Relaxed structures from a DFT study of Hf(NEtMe)4 adsorbed on amorphous SiO2 with 4.1 OH per nm²

They can include metastable forms and reference structures, such as a clean host or a free molecule. Learned potentials proposed many of the starting structures, and made any amorphous part.

A slab (C12H44HfN4O60Si29), relaxed in r2SCAN+rVV10 with the first 34 atoms held:
150
Lattice="12.0481 0 0 -0.1842 12.0409 0 0 0 35" pbc="T T F"
H 6.495 8.504 5
H 1.397 2.37 5.221
H 5.891 4.253 5.189
H 11.44 11.547 5.236
O 0.269 11.591 5.618
O 0.771 2.226 5.933
O 8.161 3.645 6.092
H 10.633 4.226 6.212
Si 6.606 3.958 6.436
Si 6.571 8.685 6.449
Si 0.771 0.764 6.654
O 7.192 10.182 6.744
H 2.94 4.14 6.884
Si 9.444 3.98 7.027
O 5.941 2.668 7.147
O 7.549 7.546 7.092
O 5.076 8.57 7.086
O 2.237 0.405 7.21
O 6.488 5.182 7.481
O 9.145 0.083 7.704
O 11.695 0.874 7.784
O 9.067 5.368 7.81
O 3.884 10.753 7.875
O 9.703 2.679 7.951
Si 7.654 6.183 7.968
Si 7.948 10.878 8
Si 3.326 0.06 8.346
Si 10.2 1.178 8.301
Si 4.285 9.267 8.312
O 8.806 9.659 8.647
O 2.967 8.441 8.835
O 6.863 11.426 9.101
O 5.329 9.28 9.562
O 2.308 11.819 9.685
Si 3.025 4.299 8.327
O 3.043 5.894 8.45
O 4.472 1.161 8.66
Si 5.367 2.511 8.668
O 4.386 3.741 8.993
O 1.807 3.606 9.145
O 7.31 6.416 9.534
Si 2.857 7.017 9.565
O 6.53 2.61 9.81
O 10.35 1.093 9.902
O 1.408 6.778 10.246
Si 9.189 9.463 10.216
O 11.722 3.277 10.525
O 10.673 9.992 10.5
O 4.132 7.032 10.581
Si 1.287 3.32 10.653
O 8.993 7.948 10.704
Si 7.108 11.488 10.706
O 9.041 3.18 10.77
Si 10.451 2.366 10.908
Si 4.963 8.401 10.912
O 7.979 0.854 11.038
Si 7.615 2.425 11.003
Si 7.652 7.07 10.967
Si 1.996 0.284 11.133
O 8.164 10.346 11.106
O 1.941 1.921 11.2
O 0.32 11.789 11.367
O 6.405 7.99 11.499
O 1.667 4.579 11.634
Si 1.148 6.136 11.719
O 5.864 11.347 11.735
Si 11.418 10.572 11.809
O 3.982 9.264 11.86
O 7.927 6.029 12.163
O 11.688 6.205 12.283
O 2.745 11.625 12.27
O 10.732 1.835 12.4
O 0.231 9.328 12.366
O 7.134 2.746 12.516
O 1.961 7.179 12.685
O 10.351 11.219 12.869
H 3.731 4.74 12.997
Si 3.357 10.278 12.955
H 5.486 4.533 13.073
H 4.777 6.119 13.358
Si 1.153 8.438 13.363
Si 5.949 11.29 13.385
Si 10.326 0.691 13.467
C 4.635 5.05 13.521
H 7.988 10.361 13.491
Si 8.291 6.427 13.717
O 9.705 7.239 13.681
O 8.781 0.97 13.837
H 1.352 1.909 13.811
Si 11.177 6.549 13.83
Si 7.412 1.865 13.879
O 2.278 9.485 13.882
O 7.107 10.254 13.871
O 4.552 10.713 13.94
O 6.252 0.738 13.979
H 3.106 2.125 13.966
H 2.024 3.523 14.001
H 7.008 8.227 14.163
C 2.131 2.481 14.327
O 7.125 7.299 14.413
O 0.152 7.729 14.42
O 8.521 5.075 14.595
H 9.515 4.969 14.749
O 11.117 5.258 14.738
O 11.302 0.763 14.757
H 3.524 7.276 14.793
H 7.702 3.718 15.027
C 4.558 4.723 15.004
H 11.582 1.621 15.088
H 4.48 3.636 15.14
O 7.331 2.813 15.164
H 1.821 0.298 15.514
H 5.503 5.013 15.485
H 4.299 0.902 15.616
N 3.457 5.376 15.728
N 1.99 2.366 15.778
C 3.629 6.817 15.779
H 11.743 5.123 16.088
H 10.362 3.151 16.239
H 4.627 7.074 16.157
C 2.224 1.002 16.252
H 2.891 7.282 16.438
C 3.699 0.713 16.507
Hf 2.162 4.169 16.671
H 3.666 11.709 16.787
H 0.905 6.97 16.889
N 0.13 5.016 17.079
H 1.651 0.834 17.17
H 11.589 2.281 17.177
C 10.753 2.981 17.244
H 4.078 1.351 17.31
C 0.303 6.391 17.59
H 11.382 6.893 17.67
H 9.963 2.508 17.828
H 5.281 5.006 17.772
C 11.159 4.295 17.878
H 10.279 4.945 17.958
N 2.869 3.857 18.526
H 4.26 6.239 18.516
H 1.224 2.524 18.588
H 0.782 6.381 18.572
C 4.849 5.341 18.715
H 11.544 4.15 18.893
C 2.076 2.84 19.202
C 3.998 4.26 19.346
H 2.666 1.938 19.414
H 5.663 5.614 19.388
H 4.621 3.377 19.559
H 1.669 3.21 20.153
H 3.623 4.606 20.322

A slab (C12H44HfN4O60Si29), relaxed in r2SCAN+rVV10 with the first 34 atoms held:
150
Lattice="12.0481 0 0 -0.1842 12.0409 0 0 0 35" pbc="T T F"
H 6.495 8.504 5
H 1.397 2.37 5.221
H 5.891 4.253 5.189
H 11.44 11.547 5.236
O 0.269 11.591 5.618
O 0.771 2.226 5.933
O 8.161 3.645 6.092
H 10.633 4.226 6.212
Si 6.606 3.958 6.436
Si 6.571 8.685 6.449
Si 0.771 0.764 6.654
O 7.192 10.182 6.744
H 2.94 4.14 6.884
Si 9.444 3.98 7.027
O 5.941 2.668 7.147
O 7.549 7.546 7.092
O 5.076 8.57 7.086
O 2.237 0.405 7.21
O 6.488 5.182 7.481
O 9.145 0.083 7.704
O 11.695 0.874 7.784
O 9.067 5.368 7.81
O 3.884 10.753 7.875
O 9.703 2.679 7.951
Si 7.654 6.183 7.968
Si 7.948 10.878 8
Si 3.326 0.06 8.346
Si 10.2 1.178 8.301
Si 4.285 9.267 8.312
O 8.806 9.659 8.647
O 2.967 8.441 8.835
O 6.863 11.426 9.101
O 5.329 9.28 9.562
O 2.308 11.819 9.685
Si 2.975 4.288 8.338
O 2.95 5.882 8.481
O 4.468 1.163 8.651
Si 5.346 2.52 8.661
O 4.351 3.741 8.984
O 1.765 3.586 9.171
O 7.252 6.434 9.507
Si 2.877 7.026 9.587
O 6.5 2.62 9.806
O 10.337 1.1 9.911
Si 9.216 9.435 10.231
O 1.476 6.882 10.365
O 4.193 6.998 10.547
O 11.636 3.324 10.564
Si 1.208 3.322 10.673
O 8.951 7.915 10.702
O 10.707 9.854 10.67
Si 7.109 11.465 10.703
O 8.976 3.166 10.83
Si 10.395 2.363 10.935
Si 7.585 7.075 10.936
Si 4.959 8.402 10.89
Si 7.538 2.42 11.032
O 7.918 0.852 11.07
O 8.209 10.362 11.096
Si 1.984 0.239 11.153
O 1.747 1.865 11.195
O 6.403 8.05 11.501
O 0.459 11.478 11.569
O 1.606 4.59 11.654
O 3.911 9.254 11.741
O 5.866 11.24 11.706
Si 1.126 6.171 11.774
O 11.566 6.194 12.037
O 7.712 5.955 12.09
Si 11.38 10.416 12.051
O 2.946 11.782 12.186
O 10.693 1.84 12.437
O 6.988 2.741 12.523
Si 3.317 10.316 12.803
O 1.795 7.112 12.925
O 11.839 9.14 12.946
O 10.276 11.274 12.917
Si 5.904 11.187 13.352
Si 10.201 0.723 13.512
Si 10.885 6.307 13.507
O 2.061 9.662 13.489
H 7.965 10.31 13.455
O 9.453 7.025 13.616
H 1.023 2.742 13.691
H 11.21 4.07 13.655
Si 7.968 6.353 13.657
O 8.657 1.048 13.838
Si 1.045 8.356 13.779
O 6.14 0.64 13.925
Si 7.223 1.832 13.874
O 7.099 10.203 13.869
O 4.519 10.557 13.866
H 2.734 2.49 14.042
H 3.228 4.655 13.967
O 10.653 4.76 14.031
H 6.857 8.267 14.091
O 6.877 7.324 14.321
C 1.729 2.413 14.458
O 11.886 7.154 14.465
H 8.924 4.634 14.554
O 8.027 5.019 14.584
H 1.526 1.361 14.661
O 11.059 0.824 14.886
H 3.615 7.896 14.861
C 3.133 4.928 15.024
H 7.211 3.657 15.1
H 3.377 5.989 15.087
O 7.03 2.702 15.202
N 1.633 8.308 15.547
H 11.12 9.53 15.519
H 10.702 1.382 15.582
H 3.904 4.383 15.59
N 1.802 4.663 15.557
H 3.428 9.453 15.65
C 1.574 3.234 15.731
C 3.11 8.413 15.676
H 1.448 10.375 15.911
H 0.569 3.087 16.135
H 10.406 3.336 16.297
Hf 0.838 6.291 16.291
H 9.739 7.344 16.275
C 1.086 9.441 16.359
H 2.28 2.844 16.484
C 11.625 9.483 16.486
H 3.417 7.977 16.629
H 8.923 5.881 16.787
N 11.033 5.858 17.004
C 9.759 6.547 17.018
H 11.237 8.624 17.035
H 11.349 10.378 17.045
C 10.159 3.538 17.344
H 9.097 3.781 17.385
H 1.539 9.361 17.352
H 3.637 5.874 17.504
H 10.312 2.632 17.936
C 11.037 4.679 17.86
H 0.023 4.321 17.957
H 9.553 6.995 18.004
N 1.751 6.539 18.116
C 3.091 6.067 18.433
H 2.613 3.983 18.73
H 10.723 4.948 18.882
H 3.654 6.858 18.958
H 0.109 7.517 18.985
C 1.116 7.185 19.247
C 3.113 4.79 19.27
H 4.14 4.48 19.476
H 1.683 8.067 19.588
H 1.015 6.517 20.114
H 2.606 4.925 20.227

A slab (C12H44HfN4O60Si29), relaxed in r2SCAN+rVV10 with the first 34 atoms held:
150
Lattice="12.0481 0 0 -0.1842 12.0409 0 0 0 35" pbc="T T F"
H 6.495 8.504 5
H 1.397 2.37 5.221
H 5.891 4.253 5.189
H 11.44 11.547 5.236
O 0.269 11.591 5.618
O 0.771 2.226 5.933
O 8.161 3.645 6.092
H 10.633 4.226 6.212
Si 6.606 3.958 6.436
Si 6.571 8.685 6.449
Si 0.771 0.764 6.654
O 7.192 10.182 6.744
H 2.94 4.14 6.884
Si 9.444 3.98 7.027
O 5.941 2.668 7.147
O 7.549 7.546 7.092
O 5.076 8.57 7.086
O 2.237 0.405 7.21
O 6.488 5.182 7.481
O 9.145 0.083 7.704
O 11.695 0.874 7.784
O 9.067 5.368 7.81
O 3.884 10.753 7.875
O 9.703 2.679 7.951
Si 7.654 6.183 7.968
Si 7.948 10.878 8
Si 3.326 0.06 8.346
Si 10.2 1.178 8.301
Si 4.285 9.267 8.312
O 8.806 9.659 8.647
O 2.967 8.441 8.835
O 6.863 11.426 9.101
O 5.329 9.28 9.562
O 2.308 11.819 9.685
Si 3.008 4.285 8.327
O 2.987 5.88 8.471
O 4.471 1.163 8.659
Si 5.364 2.514 8.667
O 4.379 3.744 8.99
O 1.795 3.554 9.12
O 7.32 6.418 9.536
Si 2.836 7.022 9.57
O 6.531 2.613 9.801
O 10.348 1.096 9.904
Si 9.196 9.471 10.216
O 1.381 6.82 10.264
O 10.678 10 10.511
Si 1.294 3.307 10.643
O 11.725 3.275 10.555
O 4.124 7.024 10.572
O 8.999 7.957 10.714
Si 7.104 11.486 10.704
O 9.037 3.175 10.781
Si 10.449 2.359 10.926
Si 4.958 8.392 10.906
Si 7.604 2.43 11.007
Si 7.658 7.076 10.967
Si 2.007 0.28 11.142
O 7.958 0.855 11.057
O 8.168 10.351 11.102
O 1.946 1.915 11.208
O 0.336 11.776 11.392
O 6.4 7.98 11.495
O 1.719 4.596 11.569
Si 1.174 6.13 11.724
O 5.858 11.311 11.721
O 3.965 9.252 11.842
Si 11.398 10.59 11.834
O 7.956 6.038 12.163
O 2.773 11.627 12.269
O 10.717 1.834 12.418
O 11.735 6.106 12.372
O 0.179 9.326 12.415
O 7.097 2.766 12.506
O 1.963 7.195 12.685
Si 3.37 10.271 12.947
O 10.317 11.256 12.864
Si 1.159 8.453 13.369
Si 5.959 11.263 13.369
Si 10.301 0.719 13.518
H 2.743 3.259 13.48
H 8.02 10.385 13.459
Si 8.294 6.407 13.723
H 1.01 3.194 13.824
O 9.751 7.135 13.756
O 6.225 0.715 13.944
O 8.755 1.052 13.886
Si 7.343 1.88 13.87
Si 11.243 6.535 13.888
O 2.28 9.498 13.876
O 7.148 10.261 13.854
O 4.579 10.658 13.934
H 7.048 8.249 14.15
C 2.005 3.206 14.278
O 7.164 7.322 14.404
O 0.19 7.719 14.449
O 8.428 5.031 14.589
H 2.03 5.327 14.654
O 11.259 0.765 14.798
H 2.146 2.257 14.798
H 9.35 4.865 14.864
O 11.179 5.265 14.876
H 7.478 3.72 15.052
O 7.131 2.809 15.157
C 2.158 4.388 15.216
H 3.104 0.109 15.338
H 11.949 4.842 15.422
H 11.101 1.301 15.633
H 3.183 4.431 15.614
H 1.299 11.729 15.863
H 4.188 2.029 16.149
C 2.29 12.011 16.229
N 1.177 4.358 16.316
H 9.15 2.688 16.403
H 1.139 6.473 16.511
H 2.925 9.968 16.502
H 10.376 3.932 16.701
N 2.367 1.244 16.922
C 3.651 1.913 17.101
C 9.952 3.001 17.082
C 1.299 5.579 17.126
C 2.872 10.891 17.081
H 11.663 11.376 17.143
N 10.981 1.97 17.209
H 9.595 0.389 17.287
Hf 0.924 2.549 17.396
H 3.884 11.128 17.414
H 3.507 2.925 17.515
H 2.289 5.665 17.592
H 4.309 1.39 17.804
C 10.429 0.793 17.881
H 0.551 5.589 17.921
H 2.251 10.717 17.963
H 9.481 3.216 18.052
C 11.287 11.752 18.096
H 10.858 10.911 18.641
H 0.27 0.081 18.686
H 10 1.095 18.849
N 1.188 3.008 19.344
H 11.353 3.948 19.325
H 2.872 1.858 19.746
H 3.638 4.243 19.754
C 0.141 3.764 20.007
C 2.274 2.63 20.236
H 0.484 4.745 20.362
C 3.181 3.791 20.637
H 11.786 3.218 20.872
H 1.854 2.167 21.143
H 2.63 4.569 21.168
H 3.979 3.443 21.295

A slab (C12H44HfN4O60Si29), relaxed in r2SCAN+rVV10 with the first 34 atoms held:
150
Lattice="12.0481 0 0 -0.1842 12.0409 0 0 0 35" pbc="T T F"
H 6.495 8.504 5
H 1.397 2.37 5.221
H 5.891 4.253 5.189
H 11.44 11.547 5.236
O 0.269 11.591 5.618
O 0.771 2.226 5.933
O 8.161 3.645 6.092
H 10.633 4.226 6.212
Si 6.606 3.958 6.436
Si 6.571 8.685 6.449
Si 0.771 0.764 6.654
O 7.192 10.182 6.744
H 2.94 4.14 6.884
Si 9.444 3.98 7.027
O 5.941 2.668 7.147
O 7.549 7.546 7.092
O 5.076 8.57 7.086
O 2.237 0.405 7.21
O 6.488 5.182 7.481
O 9.145 0.083 7.704
O 11.695 0.874 7.784
O 9.067 5.368 7.81
O 3.884 10.753 7.875
O 9.703 2.679 7.951
Si 7.654 6.183 7.968
Si 7.948 10.878 8
Si 3.326 0.06 8.346
Si 10.2 1.178 8.301
Si 4.285 9.267 8.312
O 8.806 9.659 8.647
O 2.967 8.441 8.835
O 6.863 11.426 9.101
O 5.329 9.28 9.562
O 2.308 11.819 9.685
Si 3.014 4.297 8.332
O 3.013 5.893 8.471
O 4.471 1.162 8.659
Si 5.365 2.513 8.665
O 4.382 3.743 8.99
O 1.801 3.604 9.157
O 7.311 6.46 9.52
Si 2.852 7.024 9.581
O 6.536 2.608 9.793
O 10.361 1.11 9.901
Si 9.182 9.469 10.217
O 1.415 6.798 10.303
O 10.657 10.027 10.482
O 11.73 3.297 10.563
O 4.134 7.035 10.589
Si 1.296 3.326 10.674
O 9.009 7.962 10.736
Si 7.102 11.494 10.703
O 9.038 3.175 10.779
Si 10.455 2.374 10.925
Si 4.983 8.394 10.915
O 7.985 0.851 11.028
Si 7.61 2.423 10.997
Si 7.679 7.055 10.973
Si 1.995 0.3 11.126
O 8.144 10.336 11.114
O 1.956 1.93 11.213
O 0.314 11.816 11.346
O 6.413 7.948 11.524
O 1.716 4.578 11.653
O 5.853 11.349 11.723
Si 1.181 6.12 11.764
Si 11.419 10.598 11.783
O 4.003 9.262 11.87
O 8.014 5.923 12.045
O 2.744 11.632 12.25
O 0.26 9.342 12.284
O 10.749 1.81 12.399
O 11.726 6.134 12.37
O 7.067 2.719 12.489
O 1.958 7.176 12.752
Si 3.355 10.297 12.937
O 10.369 11.214 12.878
Si 1.14 8.48 13.336
H 7.853 10.171 13.286
Si 5.931 11.304 13.373
Si 10.312 0.697 13.47
H 5.544 4.804 13.53
Si 8.472 5.784 13.61
H 4.661 3.284 13.738
O 8.761 0.981 13.818
O 9.162 4.319 13.76
Si 7.39 1.861 13.855
H 3.823 4.822 13.936
Si 11.267 6.52 13.912
O 9.7 6.86 13.877
H 5.115 8.009 13.934
O 2.262 9.519 13.864
O 7.094 10.284 13.872
O 4.529 10.743 13.939
O 6.219 0.745 13.967
C 4.775 4.308 14.12
O 0.082 7.849 14.387
H 8.905 3.87 14.579
O 7.271 6.085 14.595
O 11.259 0.902 14.768
H 2.495 3.246 15.048
O 11.599 5.328 14.961
H 4.467 6.815 15.042
C 4.844 7.845 14.973
O 7.381 2.787 15.162
H 6.786 8.359 15.245
H 6.566 3.375 15.338
H 0.446 5.256 15.299
H 4.03 8.507 15.257
H 11.313 0.191 15.407
N 5.146 4.304 15.54
N 6.021 8.066 15.85
H 4.553 2.353 16.073
C 2.781 3.559 16.053
H 2.476 4.598 16.196
C 4.28 3.396 16.305
H 5.504 10.05 16.343
Hf 6.297 5.844 16.403
H 8.739 7.002 16.66
H 2.219 2.944 16.759
H 9.875 5.671 16.844
H 3.279 6.512 16.84
C 5.808 9.129 16.854
H 7.902 9.629 17.006
C 9.009 6.16 17.311
H 4.484 3.551 17.367
N 7.895 5.239 17.478
H 4.989 8.812 17.499
H 6.848 2.662 17.583
C 7.07 9.352 17.657
H 9.129 3.598 17.871
C 3.591 6.521 17.886
N 5.007 6.233 18.012
H 7.347 8.452 18.211
C 8.265 4.119 18.315
H 9.332 6.585 18.273
H 3.33 7.513 18.296
H 2.959 5.791 18.411
H 6.924 10.16 18.375
C 7.133 3.133 18.524
H 6.259 3.633 18.946
H 7.439 2.346 19.215
H 8.61 4.495 19.294
H 6.531 6.291 19.42
C 5.459 6.498 19.373
H 5.331 7.571 19.615
H 4.777 4.621 20.232
C 4.747 5.689 20.458
H 3.702 5.98 20.569
H 5.235 5.848 21.422

A slab (C12H44HfN4O60Si29), relaxed in r2SCAN+rVV10 with the first 34 atoms held:
150
Lattice="12.0481 0 0 -0.1842 12.0409 0 0 0 35" pbc="T T F"
H 6.495 8.504 5
H 1.397 2.37 5.221
H 5.891 4.253 5.189
H 11.44 11.547 5.236
O 0.269 11.591 5.618
O 0.771 2.226 5.933
O 8.161 3.645 6.092
H 10.633 4.226 6.212
Si 6.606 3.958 6.436
Si 6.571 8.685 6.449
Si 0.771 0.764 6.654
O 7.192 10.182 6.744
H 2.94 4.14 6.884
Si 9.444 3.98 7.027
O 5.941 2.668 7.147
O 7.549 7.546 7.092
O 5.076 8.57 7.086
O 2.237 0.405 7.21
O 6.488 5.182 7.481
O 9.145 0.083 7.704
O 11.695 0.874 7.784
O 9.067 5.368 7.81
O 3.884 10.753 7.875
O 9.703 2.679 7.951
Si 7.654 6.183 7.968
Si 7.948 10.878 8
Si 3.326 0.06 8.346
Si 10.2 1.178 8.301
Si 4.285 9.267 8.312
O 8.806 9.659 8.647
O 2.967 8.441 8.835
O 6.863 11.426 9.101
O 5.329 9.28 9.562
O 2.308 11.819 9.685
Si 3.015 4.3 8.332
O 3.013 5.895 8.475
O 4.47 1.165 8.661
Si 5.363 2.516 8.664
O 4.385 3.749 8.988
O 1.811 3.598 9.162
O 7.324 6.406 9.539
Si 2.846 7.026 9.586
O 6.537 2.633 9.789
O 10.371 1.1 9.899
Si 9.192 9.47 10.217
O 1.409 6.791 10.302
O 10.682 9.983 10.494
O 11.738 3.288 10.557
O 4.127 7.043 10.597
Si 1.303 3.319 10.677
O 9.004 7.953 10.709
Si 7.119 11.502 10.707
O 9.062 3.195 10.751
Si 10.465 2.367 10.909
Si 4.969 8.409 10.918
O 8.002 0.872 10.985
Si 7.634 2.439 10.966
Si 7.664 7.074 10.965
Si 2 0.286 11.133
O 8.171 10.356 11.105
O 1.95 1.919 11.222
O 0.324 11.784 11.345
O 6.415 7.99 11.483
O 1.699 4.574 11.66
Si 1.172 6.121 11.769
Si 11.45 10.552 11.794
O 5.886 11.4 11.755
O 4.014 9.276 11.885
O 7.939 6.045 12.179
O 0.277 9.302 12.323
O 2.744 11.624 12.26
O 10.721 1.821 12.4
O 11.706 6.157 12.355
O 7.154 2.754 12.478
O 1.975 7.157 12.748
O 10.411 11.188 12.883
Si 3.364 10.297 12.964
H 5.841 5.152 13.135
H 4.226 4.456 13.237
Si 1.172 8.446 13.377
Si 5.936 11.365 13.408
Si 10.335 0.658 13.453
H 4.466 6.171 13.61
O 8.757 0.862 13.744
C 4.909 5.178 13.694
Si 8.206 6.493 13.739
O 9.669 7.211 13.737
Si 7.468 1.869 13.83
Si 11.159 6.599 13.848
H 8.002 10.572 13.774
O 2.288 9.497 13.885
O 7.082 10.321 13.92
O 4.541 10.782 13.942
O 6.25 0.815 14.002
H 7.035 8.488 14.133
O 7.041 7.522 14.272
O 0.121 7.768 14.412
H 2.786 3.441 14.473
O 11.247 0.77 14.78
O 8.057 5.335 14.825
O 11.164 5.287 14.797
H 7.832 3.817 14.911
H 4.575 7.964 14.854
O 7.571 2.858 15.073
H 5.663 3.981 15.133
N 5.17 4.875 15.116
H 11.273 1.606 15.249
H 10.333 5.136 15.267
C 3.141 3.429 15.505
H 3.763 2.54 15.643
H 3.299 5.582 15.704
C 3.907 4.691 15.873
C 4.313 8.17 15.895
H 3.277 7.825 16.042
H 4.3 9.261 16.02
H 2.267 3.328 16.15
H 9.076 9.263 16.165
Hf 6.799 6.271 16.392
H 7.349 9.27 16.538
H 10.409 7.324 16.744
N 5.252 7.544 16.791
H 4.16 4.68 16.934
C 8.324 8.953 16.916
H 6.059 3.3 17.012
N 8.312 7.504 17.029
H 9.585 5.87 17.362
C 9.603 6.964 17.405
H 8.412 2.713 17.636
C 6.461 3.57 17.991
N 6.877 4.968 17.977
H 8.534 10.771 18.068
H 7.203 1.552 18.194
C 5.002 7.904 18.181
H 4.817 8.989 18.245
C 8.608 9.692 18.222
C 7.571 2.573 18.317
H 2.914 7.284 18.269
H 9.894 7.228 18.431
H 9.608 9.482 18.602
H 5.639 3.437 18.715
C 3.843 7.149 18.826
H 5.909 7.719 18.766
H 4.069 6.081 18.864
H 7.883 9.406 18.988
H 7.927 2.675 19.342
C 7.281 5.395 19.309
H 7.571 6.445 19.301
H 8.138 4.825 19.689
H 3.673 7.498 19.848
H 6.46 5.27 20.033

A slab (C12H44HfN4O60Si29), relaxed in r2SCAN+rVV10 with the first 34 atoms held:
150
Lattice="12.0481 0 0 -0.1842 12.0409 0 0 0 35" pbc="T T F"
H 6.495 8.504 5
H 1.397 2.37 5.221
H 5.891 4.253 5.189
H 11.44 11.547 5.236
O 0.269 11.591 5.618
O 0.771 2.226 5.933
O 8.161 3.645 6.092
H 10.633 4.226 6.212
Si 6.606 3.958 6.436
Si 6.571 8.685 6.449
Si 0.771 0.764 6.654
O 7.192 10.182 6.744
H 2.94 4.14 6.884
Si 9.444 3.98 7.027
O 5.941 2.668 7.147
O 7.549 7.546 7.092
O 5.076 8.57 7.086
O 2.237 0.405 7.21
O 6.488 5.182 7.481
O 9.145 0.083 7.704
O 11.695 0.874 7.784
O 9.067 5.368 7.81
O 3.884 10.753 7.875
O 9.703 2.679 7.951
Si 7.654 6.183 7.968
Si 7.948 10.878 8
Si 3.326 0.06 8.346
Si 10.2 1.178 8.301
Si 4.285 9.267 8.312
O 8.806 9.659 8.647
O 2.967 8.441 8.835
O 6.863 11.426 9.101
O 5.329 9.28 9.562
O 2.308 11.819 9.685
Si 3.025 4.296 8.328
O 3.017 5.891 8.463
O 4.469 1.166 8.661
Si 5.367 2.514 8.665
O 4.395 3.751 8.989
O 1.822 3.577 9.144
O 7.333 6.4 9.546
Si 2.845 7.021 9.573
O 6.538 2.612 9.794
O 10.36 1.099 9.899
Si 9.182 9.461 10.219
O 1.397 6.785 10.268
O 11.74 3.292 10.524
O 10.669 9.987 10.5
O 4.123 7.035 10.585
O 9.053 3.195 10.743
Si 1.307 3.315 10.658
O 8.991 7.951 10.725
Si 7.11 11.503 10.702
Si 10.463 2.384 10.888
Si 4.962 8.401 10.912
O 7.99 0.867 11.031
Si 7.627 2.44 10.983
Si 7.654 7.059 10.987
Si 2.002 0.282 11.137
O 8.161 10.355 11.105
O 1.944 1.917 11.225
O 0.321 11.792 11.358
O 6.405 7.988 11.485
O 1.707 4.576 11.627
Si 1.167 6.121 11.738
O 5.858 11.38 11.723
Si 11.42 10.576 11.8
O 3.992 9.273 11.861
O 7.918 6.049 12.22
O 11.714 6.128 12.342
O 2.747 11.621 12.271
O 10.734 1.852 12.38
O 0.24 9.338 12.363
O 7.149 2.782 12.489
O 1.965 7.179 12.698
O 10.347 11.239 12.852
Si 3.372 10.283 12.961
Si 10.308 0.717 13.435
Si 1.167 8.452 13.363
H 8.013 10.493 13.441
Si 5.943 11.344 13.373
O 9.733 7.178 13.73
O 8.767 0.98 13.829
Si 8.237 6.526 13.767
O 7.149 10.355 13.848
Si 7.404 1.906 13.854
Si 11.209 6.541 13.864
O 2.293 9.49 13.885
O 4.569 10.732 13.938
O 6.232 0.795 13.956
H 2.529 3.479 14.146
H 7.12 8.511 14.056
O 7.167 7.584 14.334
O 0.152 7.756 14.412
H 1.654 4.975 14.49
O 11.308 0.94 14.697
H 1.913 0.89 14.788
O 8.247 5.264 14.783
C 2.083 4.082 14.939
O 11.29 5.298 14.853
H 0.428 2.919 14.983
H 7.617 3.809 14.974
O 7.361 2.861 15.127
H 3.403 1.706 15.294
H 10.997 0.695 15.573
C 2.472 1.263 15.649
H 2.87 4.379 15.633
N 1.035 3.353 15.681
H 8.769 5.452 15.654
H 2.739 0.404 16.268
H 9.576 2.142 16.31
H 1.745 6.29 16.304
H 10.721 7.48 16.396
H 8.982 7.808 16.413
C 1.625 2.236 16.457
Hf 11.306 4.74 16.798
H 0.794 1.715 16.931
C 9.796 7.3 16.947
N 9.52 5.866 17.122
H 10.484 0.98 17.325
C 9.943 1.946 17.32
H 2.216 2.684 17.262
H 7.669 3.804 17.331
C 1.69 6.505 17.375
H 7.518 6.344 17.484
H 3.848 6.57 17.549
H 1.571 7.597 17.454
N 10.749 3.04 17.804
H 9.055 1.789 17.948
N 0.512 5.849 17.927
H 9.905 7.792 17.924
H 3.132 5.007 17.981
C 8.326 5.772 17.969
C 2.999 6.09 18.04
C 7.831 4.37 18.249
H 6.877 4.425 18.778
H 8.532 3.818 18.872
H 8.518 6.289 18.924
H 3.017 6.373 19.093
H 0.933 1.969 19.229
C 11.027 2.92 19.233
H 11.633 0.824 19.272
C 0.164 6.33 19.251
H 0.212 7.427 19.293
H 11.19 6.04 19.51
C 11.982 1.795 19.627
H 11.447 3.864 19.593
H 10.078 2.776 19.775
H 0.828 5.939 20.034
H 0.008 1.736 20.715

The free adsorbate (C12H32HfN4), relaxed in r2SCAN+rVV10:
49
C12H32HfN4
Hf -0.054 0.378 -0.115
C 0.602 -3.059 -2.207
C 1.004 -2.403 -0.889
N 1.223 -0.97 -0.971
C 2.41 -0.613 -1.721
H -0.296 -2.583 -2.607
H 1.392 -2.975 -2.954
H 0.396 -4.122 -2.064
H 1.91 -2.897 -0.499
H 0.217 -2.593 -0.148
H 2.565 0.469 -1.69
H 3.308 -1.089 -1.298
H 2.357 -0.902 -2.78
C -2.873 -2.574 -0.177
C -2.39 -1.364 0.618
N -2.004 -0.218 -0.19
C -3.116 0.402 -0.878
H -2.11 -2.896 -0.889
H -3.781 -2.345 -0.737
H -3.098 -3.409 0.49
H -3.175 -1.067 1.334
H -1.528 -1.662 1.233
H -3.55 -0.239 -1.658
H -2.793 1.327 -1.359
H -3.927 0.657 -0.179
C 2.014 -1.104 2.985
C 1.83 0.252 2.309
N 0.475 0.501 1.843
C -0.452 0.818 2.911
H 1.771 -1.905 2.283
H 1.37 -1.208 3.859
H 3.047 -1.238 3.315
H 2.134 1.054 3.001
H 2.512 0.309 1.453
H -1.445 1.02 2.502
H -0.131 1.712 3.466
H -0.561 0.003 3.639
C 0.821 3.74 0.727
C 0.554 3.524 -0.751
N 0.172 2.163 -1.053
C -0.109 1.976 -2.467
H 1.101 4.777 0.915
H 1.628 3.094 1.079
H -0.067 3.511 1.319
H 1.451 3.798 -1.331
H -0.238 4.214 -1.084
H -0.944 2.603 -2.811
H -0.385 0.931 -2.678
H 0.764 2.203 -3.096
